Relaxed structures from a DFT study of ZrCl (R-3m)

They can include metastable forms and reference structures, such as a clean host or a free molecule. Learned potentials proposed many of the starting structures, and made any amorphous part.

A crystal (ZrCl), relaxed in rev-vdW-DF2:
{"group": "R-3m", "cell": {"a": 3.422, "c": 26.726}, "sites": [["Cl", "6c", 0, 0, 0.3905], ["Zr", "6c", 0, 0, 0.1224]]}
